Relaxed structures: amorphous Ge13S50Se37

A learned potential made each cell by melting and quenching, and DFT then relaxed it at 0 K.

A cell of the glass, with its volume free (Ge13S50Se37), relaxed in r2SCAN+rVV10:
100
Lattice="14.3421 0 0 0 14.3421 0 0 0 14.3421" pbc="T T T"
S 0.912 13.324 0.059
S 2.411 5.841 0.24
Se 12.275 11.634 0.209
S 5.726 14.045 0.35
Se 12.032 5.89 0.601
Se 7.369 3.421 1.207
S 0.411 2.06 1.726
S 10.846 9.126 1.669
Se 10.064 5.844 1.869
Se 14.217 8.911 2.042
Se 5.961 8.811 2.092
Se 6.751 13.169 2.165
S 6.698 5.247 2.288
Se 12.845 2.995 2.421
Se 9.685 0.611 2.834
Se 9.265 10.207 2.771
Se 2.615 13.636 2.816
Ge 8.76 2.791 3.035
S 12.268 8.365 2.984
Se 4.731 10.628 3.057
Se 1.017 10.659 3.155
Ge 0.802 0.702 3.446
S 7.734 8.684 3.392
S 10.348 4.353 3.475
S 5.906 0.223 3.631
S 2.218 6.615 3.59
Se 13.216 13.625 3.587
Ge 11.837 1.199 3.651
Se 0.262 5.566 3.682
Se 3.847 3.151 3.829
Ge 5.926 4.241 4.122
Se 2.911 9.914 4.378
Se 4.158 13.615 4.586
S 7.518 2.885 4.916
Ge 3.239 5.159 4.95
Se 8.009 11.731 5.244
S 1.052 1.8 5.367
S 5.291 5.923 5.443
Se 10.344 12.367 5.668
S 11.602 1.865 5.793
S 11.334 6.556 5.827
Ge 0.252 6.044 6.009
S 0.581 8.268 6.263
Se 11.441 8.797 6.48
S 7.063 13.245 6.486
Ge 13.6 1.279 6.61
S 5.994 9.077 6.661
S 2.025 4.939 6.81
S 12.605 5.538 7.001
Se 8.256 8.966 6.968
Se 8.434 5.381 7.264
S 13.848 13.471 7.284
S 10.32 12.603 7.781
S 2.131 10.97 7.978
S 6.636 4.447 8.063
Se 9.681 0.43 8.344
S 13.901 2.555 8.419
S 8.495 7.332 8.392
Ge 14.196 8.429 8.352
S 6.921 12.497 8.409
S 11.936 8.569 8.561
S 5.332 8.901 8.572
S 4.906 12.729 8.697
Ge 4.081 10.68 9.085
S 0.634 10.362 9.22
S 13.156 13.563 9.22
S 2.327 0.169 9.575
S 7.48 3.299 9.644
Se 0.406 6.513 9.639
Ge 0.204 0.89 9.758
Se 2.685 7.201 9.808
S 6.112 1.844 9.905
S 2.751 3.56 9.946
Se 9.307 14.049 10.476
Ge 4.499 2.865 11.138
Se 7.634 9.922 11.233
Ge 2.966 5.365 11.263
S 3.974 10.215 11.298
Se 11.163 0.805 11.56
S 10.629 5.894 11.689
Ge 2.206 0.423 11.801
S 0.244 1.524 11.891
Se 8.454 5.772 11.923
Se 5.814 11.252 11.932
Se 5.144 4.948 12.103
S 1.163 9.43 12.504
Se 12.204 10.272 12.636
S 3.854 1.509 12.803
S 13.656 8.621 12.843
S 2.03 12.751 12.779
S 1.357 5.44 12.872
Se 11.588 4.499 13.102
Se 8.691 9.117 13.139
Se 7.194 14.101 13.106
S 8.524 1.565 13.483
S 10.363 0.715 13.618
S 7.902 7.121 13.614
S 13.305 13.435 13.799
Se 3.559 7.683 14.177
S 2.188 9.423 14.291

A cell of the glass, with its volume free (Ge13S50Se37), relaxed in r2SCAN+rVV10:
100
Lattice="14.1403 0 0 0 14.1403 0 0 0 14.1403" pbc="T T T"
Ge 3.179 6.636 0.121
Se 9.116 9.08 0.238
Ge 3.714 1.421 0.529
Ge 7.123 0.85 0.612
Se 8.522 3.977 0.638
S 11.707 13.472 0.612
S 5.303 6.873 0.76
S 5.644 2.503 0.883
S 5.401 10.533 1.093
S 12.805 11.788 1.055
S 0.195 5.839 1.351
Se 3.598 13.495 1.637
Se 2.224 2.785 1.736
Se 0.555 1.103 1.966
S 12.621 8.631 1.965
S 2.13 6.233 2.055
Se 10.2 4.424 2.214
S 13.033 2.544 2.275
Se 7.4 13.521 2.5
S 13.029 6.657 2.619
S 2.088 9.235 3.176
Se 10.341 11.098 3.198
S 6.509 8.475 3.566
S 13.708 3.744 3.771
Ge 11.704 9.271 3.905
S 6.231 0.447 4.016
Se 7.195 6.379 3.967
S 2.033 11.169 3.959
S 4.434 4.519 4.337
Se 9.44 3.891 4.357
Se 13.258 13.609 4.368
Se 9.916 1.586 4.549
S 10.506 7.616 4.845
S 7.619 9.674 4.783
S 1.833 8.154 4.885
S 9.969 11.894 5.229
S 13.109 10.056 5.444
Ge 7.8 1.083 5.486
S 5.835 5.635 5.463
Se 2.729 4.5 5.692
S 2.025 0.906 5.801
Se 12.917 3.135 5.756
S 3.616 8.579 5.835
Ge 3.224 10.799 5.834
Ge 12.157 12.052 5.758
Ge 13.926 1.001 6.044
Se 5.174 12.126 6.14
Se 11.845 6.623 6.28
S 6.921 2.752 6.687
Se 6.865 9.595 6.857
Se 2.948 2.514 6.976
S 8.298 13.918 7.296
S 8.374 8.101 7.743
S 2.147 11.488 7.693
S 12.771 0.545 7.924
Se 12.667 12.491 8.035
Se 0.258 5.189 8.196
Ge 8.176 1.802 8.274
S 10.18 2.872 8.334
Se 11.801 7.906 8.279
Ge 4.233 12.014 8.327
S 13.919 8.539 8.356
Se 5.119 7.242 8.914
Se 10.109 10.708 9.092
S 9.429 4.47 9.398
Se 4.029 5.322 9.54
S 8.774 8.926 9.526
Se 4.716 14.041 9.486
Se 0.522 3.326 9.57
Se 0.782 7.051 9.612
S 3.783 8.93 9.697
S 5.098 10.47 9.751
Se 1.297 13.852 9.966
S 8.903 12.286 10.123
Se 7.212 2.22 10.424
S 12.804 2.898 10.716
S 8.904 3.54 11.121
S 13.718 13.611 11.323
Ge 3.212 13.762 11.346
Se 10.099 13.439 11.491
S 4.601 4.762 11.618
S 11.356 8.072 11.647
Se 13.692 11.487 11.905
S 7.384 7.074 12.141
S 6.621 8.896 12.159
S 3.321 11.818 12.438
S 3.046 1.49 12.521
S 13.119 3.399 12.676
Se 10.813 9.859 12.72
Se 2.759 4.795 12.818
Se 12.89 7.053 12.909
Se 6.47 13.538 12.968
Se 11.737 5.016 13.254
S 2.865 8.629 13.314
S 8.873 7.081 13.824
Ge 5.052 8.821 13.827
Se 9.824 12.776 13.847
S 0.31 11.721 13.973
S 8.985 1.925 14.084
Ge 4.753 12.326 14.087

A cell of the glass, with its volume free (Ge13S50Se37), relaxed in r2SCAN+rVV10:
100
Lattice="14.211 0 0 0 14.211 0 0 0 14.211" pbc="T T T"
S 0.121 8.231 0.278
Se 2.534 3.219 0.426
S 5.056 1.449 0.486
S 11.434 10.033 0.474
S 9.903 11.329 0.498
Se 0.478 4.312 0.562
Se 7.21 6.813 0.695
S 5.465 11.996 0.781
S 0.724 13.479 0.867
S 12.996 12.927 1.115
S 8.098 3.011 1.253
Se 11.919 5.105 1.286
Ge 1.023 6.483 1.39
Se 10.212 6.816 1.422
S 1.765 11.734 1.429
S 3.235 6.625 1.692
Se 10.539 1.084 2.063
Ge 6.32 2.05 2.228
Ge 3.054 2.693 2.739
S 6.32 6.916 2.68
Se 9.205 11.521 2.717
S 8.705 4.128 2.862
S 6.339 9.018 2.936
Se 12.152 13.768 3.034
S 5.08 3.619 3.199
Se 3.291 0.377 3.257
S 12.121 4.574 3.404
S 9.667 9.527 3.382
S 0.394 7.01 3.506
S 7.17 0.546 3.648
Se 14.083 1.87 3.581
Ge 10.531 2.953 3.557
Ge 2.597 7.357 3.694
Se 11.85 9.481 3.87
S 2.794 9.56 3.94
Se 1.436 3.584 4.202
Se 0.353 12.285 4.33
Ge 1.324 0.268 4.572
Se 6.507 9.165 5.103
Se 3.812 6.146 5.316
Se 9.022 6.387 5.442
S 4.186 12.146 5.353
Se 6.205 1.154 5.595
Ge 4.265 9.912 5.571
Se 10.615 2.446 5.904
S 10.831 0.251 5.964
Se 7.499 4.659 5.956
S 11.812 9.202 6.071
Se 8.052 11.997 6.092
S 10.964 5.714 6.32
Ge 5.955 13.114 6.327
S 0.461 11.375 6.364
S 1.349 0.61 6.798
Se 0.384 7.024 6.9
Se 11.261 11.089 6.978
S 2.535 2.296 7.115
Ge 2.772 7.193 7.179
Se 9.263 13.667 7.306
S 13.278 12.147 7.536
S 3.575 9.256 7.61
S 6.544 5.277 7.812
S 10.666 5.629 8.333
S 5.588 13.316 8.542
Se 5.546 1.303 8.586
S 3.421 1.91 8.893
Se 8.584 8.486 8.899
Se 3.331 5.735 8.971
S 14.133 7.231 9.016
S 13.885 9.353 9.011
Se 10.798 7.706 9.104
Se 11.732 1.442 9.255
Se 7.708 4.3 9.485
S 11.708 13.6 10.144
Se 8.751 12.196 10.53
S 7.467 7.775 10.631
Se 3.761 7.21 10.703
Se 13.235 4.325 10.938
S 13.325 9.836 10.87
S 6.857 11.084 10.949
Se 5.917 3.634 10.963
Se 8.153 0.101 11.322
Ge 11.703 2.557 11.384
S 13.115 13.73 11.577
S 10.249 5.495 11.652
S 0.798 10.565 11.834
S 1.928 6.87 11.949
S 4.845 13.682 11.861
S 12.176 5.8 12.238
Se 7.541 9.425 12.162
S 9.886 3.563 12.303
S 2.993 13.369 12.71
S 6.319 4.46 12.89
Se 12.138 0.899 13.042
Ge 1.63 8.819 12.965
Se 5.521 6.567 13.245
S 3.686 9.521 13.526
S 8.151 14.138 13.533
Ge 5.95 13.824 13.807
S 10.63 8.209 14.015
Ge 3.416 11.666 14.129

A cell of the glass, with its volume free (Ge13S50Se37), relaxed in r2SCAN+rVV10:
100
Lattice="14.274 0 0 0 14.274 0 0 0 14.274" pbc="T T T"
S 8.492 5.535 0.124
S 1.061 1.911 0.177
S 9.366 2.67 0.195
S 10.166 0.789 0.303
Se 13.318 2.823 0.272
Se 5.056 9.713 0.437
S 0.918 11.016 0.415
S 4.244 0.005 0.46
Se 5.737 3.393 0.851
Ge 0.486 13.128 0.952
S 5.544 7.754 1.269
Ge 12.046 1.19 1.487
Se 12.773 9.378 1.701
S 12.656 13.304 1.67
Ge 7.728 2.54 1.765
S 11.525 5.419 1.905
Ge 9.315 5.596 2.201
S 7.49 0.416 2.417
Ge 5.267 0.151 2.474
S 6.908 11.413 2.533
S 10.912 9.884 2.66
S 1.735 13.755 2.73
Se 4.9 12.166 3.154
S 8.624 7.406 3.335
Se 2.338 9.276 3.277
S 0.689 1.135 3.38
S 11.364 1.971 3.491
Se 1.291 7.239 3.469
Se 8.309 3.95 3.575
Ge 12.075 4.075 3.603
S 0.021 4.259 3.93
Se 3.982 1.471 4.005
Se 10.475 8.268 4.109
S 7.562 10.349 4.146
S 13.54 11.295 4.738
S 5.313 4.531 4.813
Se 10.648 13.163 4.755
S 13.882 7.735 4.909
S 5.503 2.545 5.204
S 3.17 9.609 5.329
Se 14.211 0.635 5.377
S 11.443 4.987 5.562
Ge 13.603 5.622 5.578
S 11.699 11.401 5.569
S 7.75 11.584 5.756
Se 2.464 11.655 5.75
Se 3.591 5.226 6.033
Se 8.5 1.201 6.136
S 10.458 0.346 6.471
S 0.446 11.465 6.526
S 5.908 11.366 6.714
Se 1.587 1.536 6.789
S 5.842 9.46 7.368
S 7.199 14.175 7.423
Se 0.465 5.473 7.644
S 7.925 4.593 7.681
S 12.354 2.555 7.781
Se 12.218 8.74 7.79
Ge 0.227 3.123 7.98
Se 4.359 4.661 8.198
S 10.486 9.95 8.193
Se 6.315 5.948 8.35
S 4.395 0.874 8.683
Se 8.975 8.319 8.738
S 6.42 1.056 8.939
Se 1.174 9.019 9.245
Se 7.039 9.47 9.261
Se 1.456 11.421 9.349
S 12.862 13.532 9.258
Se 9.004 3.751 9.417
S 10.835 5.009 9.55
Ge 12.833 1.472 9.671
S 13.395 8.688 9.786
Se 3.765 11.649 9.971
S 0.473 2.537 10.153
S 9.291 12.831 10.353
Se 3.73 13.941 10.429
Ge 11.354 13.512 10.903
S 10.669 6.387 11.058
S 11.345 1.457 11.318
S 5.413 4.003 11.287
Se 6.409 7.208 11.891
Se 8.918 9.344 12.005
Se 3.919 2.605 12.069
S 4.741 5.806 12.172
Ge 8.791 11.732 12.237
Se 12.15 11.93 12.459
Se 7.274 0.561 12.621
Se 13.681 5.681 12.604
S 11.53 5.565 12.749
Se 2.407 11.251 12.948
Se 14.034 8.115 13.006
Se 3.407 9.207 13.003
Se 6.679 12.535 13.004
S 0.884 0.155 13.414
Ge 5.375 1.574 13.672
S 12.203 8.818 13.814
S 10.395 12.038 13.792
Ge 7.264 7.388 14.131
S 8.712 9.108 14.224

A cell of the glass, with its volume free (Ge13S50Se37), relaxed in r2SCAN+rVV10:
100
Lattice="14.2142 0 0 0 14.2142 0 0 0 14.2142" pbc="T T T"
S 8.291 1.468 0.186
S 7.592 5.205 0.238
S 4.837 3.023 0.332
S 1.239 9.126 0.319
Se 13.741 5.514 0.513
S 6.601 8.666 0.51
Se 12.689 13.661 0.537
S 2.023 12.894 0.681
Se 3.992 6.599 0.882
Ge 0.608 11.176 1.01
S 10.566 13.187 1.118
Ge 2.774 8.432 1.794
S 1.784 2.108 1.905
Se 10.409 11.211 2.007
Se 7.582 0.539 2.099
Se 11.21 7.014 2.061
S 4.046 10.243 2.061
Se 7.514 5.118 2.449
S 1.953 3.977 2.569
S 9.38 8.336 2.81
Ge 1.845 13.241 2.89
Se 9.501 4.039 3.024
S 0.787 0.953 3.349
Se 0.341 11.463 3.358
Se 11.29 0.911 3.483
Ge 9.047 1.747 3.53
S 1.686 7.637 3.565
Se 3.881 4.283 3.748
S 6.923 10.86 3.841
Se 4.045 13.155 3.901
Ge 4.983 9.777 4.044
Se 12.235 6.729 4.092
S 10.406 11.687 4.218
S 5.341 7.602 4.286
S 4.307 1.048 4.523
Se 13.005 8.884 4.684
S 9.306 8.174 4.806
S 12.022 2.409 4.974
Ge 3.285 7.227 5.087
Ge 10.869 9.777 5.269
S 8.122 1.702 5.582
S 3.127 5.065 5.654
Se 3.475 10.499 5.776
S 7.415 10.831 5.827
S 3.612 1.329 6.43
Se 6.771 12.728 6.703
Se 8.725 14.101 6.653
Se 13.844 0.031 6.791
S 10.276 5.275 6.78
Se 13.661 5.267 6.839
Se 11.896 1.494 6.937
S 3.117 8.565 6.855
Se 10.721 10.476 7.55
S 11.865 6.151 7.78
Se 5.222 1.395 7.94
S 6.337 6.718 7.869
Se 0.17 3.324 7.984
Se 5.442 3.802 8.007
S 9.419 3.951 8.076
Se 9.567 8.436 8.188
S 13.328 12.748 8.262
S 2.2 3.9 8.676
Ge 7.426 4.895 8.767
S 6.489 9.728 9.031
Se 13.532 8.978 9.051
S 2.799 11.107 9.295
S 5.814 7.809 9.531
S 1.224 8.324 10.035
Ge 4.921 11.002 10.031
S 5.797 13.06 10.135
Se 14.127 13.452 10.222
Se 9.427 0.089 10.341
Se 9.245 8.747 10.442
Se 12.794 1.102 10.716
S 9.157 12.133 10.685
S 12.436 9.648 10.844
S 1.902 10.058 10.827
Ge 1.82 4.17 10.856
S 7.631 5.253 10.984
Se 13.904 5.251 10.99
S 8.733 3.537 11.304
Se 10.86 4.134 11.272
Se 5.869 2.09 11.36
S 11.182 8.115 11.364
S 3.626 5.252 11.644
S 11.015 0.458 11.836
S 2.063 2.308 12.099
S 4.867 10.561 12.216
Ge 6.148 12.401 12.252
Ge 4.073 3.217 12.448
S 8.363 12.028 12.558
Se 0.138 6.743 12.685
S 11.014 3.791 13.548
Ge 6.212 1.489 13.616
S 5.015 7.803 13.602
S 8.194 8.587 13.56
Se 13.123 11.655 13.64
Se 9.213 6.517 13.846
S 12.961 3.6 14.004
Se 5.214 13.599 14.052

A cell of the glass, with its volume free (Ge13S50Se37), relaxed in r2SCAN+rVV10:
100
Lattice="14.2415 0 0 0 14.2415 0 0 0 14.2415" pbc="T T T"
S 11.081 6.875 0.012
Se 4.284 6.216 0.137
S 12.978 4.087 0.269
Se 5.907 9.186 0.317
Ge 0.903 3.501 0.362
Ge 2.259 11.371 0.364
S 1.176 1.269 0.624
S 4.427 2.35 0.811
Se 9.75 4.005 1.025
Ge 11.134 11.087 1.346
Ge 6.407 3.068 1.627
S 2.395 9.487 1.593
Se 13.612 0.677 1.713
S 10.295 6.036 1.707
Se 1.854 4.924 1.935
S 10.474 13.184 1.893
S 9.529 9.669 1.966
S 2.775 12.8 2.034
S 13.072 10.867 2.448
Se 7.447 1.122 2.636
Se 13.185 8.714 2.87
Ge 3.237 10.904 3.105
S 5.492 10.925 3.139
S 5.762 4.624 3.152
S 9.525 12.756 3.648
S 13.892 1.332 3.82
Se 10.535 1.863 4.134
Se 2.761 3.014 4.088
S 7.532 8.023 4.265
S 8.266 1.842 4.509
Se 9.595 5.327 4.543
Se 3.942 7.733 4.476
S 4.977 3.412 4.552
Se 11.568 8.486 4.564
Ge 5.746 9.289 4.613
Se 1.724 4.972 5.128
S 2.207 10.914 5.096
Se 0.254 13.925 5.131
S 10.877 12.957 5.211
S 2.493 14.153 5.261
Se 11.549 5.022 5.752
Se 0.427 7.763 5.934
S 7.977 4.915 5.976
Ge 2.539 8.874 5.984
S 2.815 1.723 6.058
S 12.28 9.965 6.071
Se 11.224 2.646 6.166
Ge 7.56 7.056 6.307
S 10.686 11.214 6.292
S 5.969 10.477 6.486
Se 2.802 4.913 7.177
S 9.106 8.196 7.434
S 5.683 6.859 7.452
Se 8.504 13.42 7.583
Ge 5.294 8.982 7.971
S 13.813 5.078 8.063
Se 14.111 7.253 8.197
S 3.074 9.063 8.161
S 1.829 12.438 8.394
S 10.175 0.23 8.48
S 6.018 3.376 8.537
S 1.263 4.101 8.61
Se 1.211 0.246 8.914
Se 9.438 4.011 9.016
Se 6.609 13.597 9.002
S 7.763 2.617 9.37
Se 11.461 12.805 9.358
Ge 8.27 8.351 9.501
S 11.554 8.734 9.715
S 6.325 9.463 9.878
S 0.921 11.359 9.877
Se 4.572 3.694 10.167
S 7.771 6.427 10.536
S 9.837 9.662 10.456
S 4.664 5.92 10.742
S 9.482 5.344 10.781
S 2.803 6.724 10.847
Se 12.681 13.964 10.937
Se 2.381 0.336 10.966
S 12.351 7.361 10.97
Se 7.151 12.505 10.972
Ge 1.802 12.374 11.711
Se 14.112 8.561 11.842
S 7.749 0.008 12.257
Se 5.967 1.236 12.318
Se 12.426 3.49 12.442
Se 10.554 2.118 12.575
S 1.824 3.909 12.597
Se 3.728 11.413 12.74
Se 11.361 14.173 12.88
Ge 2.317 6.075 12.97
S 5.642 7.434 13.131
S 9.394 7.434 13.256
S 7.279 10.387 13.349
S 11.066 10.723 13.381
Se 0.258 11.975 13.49
Se 0.468 7.424 13.76
Ge 9.255 9.534 13.992
S 4.917 0.555 14.21
Se 7.65 4.25 14.233
